Relaxed structures from a DFT study of the gas-phase insertion InCl3 + SiF2 → In(SiClF2)Cl2

They can include metastable forms and fragments. Learned potentials proposed many of the starting structures.

A free molecule (3 Cl, 2 F, 1 In and 1 Si atoms, singlet), relaxed in ωB97X-D3(BJ):
7
pbc="F F F"
In -0.987 0.884 0.195
Cl -1.794 2.338 -1.397
Cl -1.925 1.235 2.269
F 0.431 -2.215 0.505
Si 0.785 -0.857 -0.232
F 0.908 -1.18 -1.778
Cl 2.581 -0.205 0.438

The reactants' complex (3 Cl, 2 F, 1 In and 1 Si atoms, singlet), relaxed in ωB97X-D3(BJ):
7
pbc="F F F"
In -0.852 -0.505 0.636
Cl -2.889 -1.239 -0.086
Cl -0.496 1.835 0.32
Cl 0.423 -1.488 2.249
F 2.297 0.851 -0.414
Si 1.128 1.045 -1.502
F 0.39 -0.499 -1.204
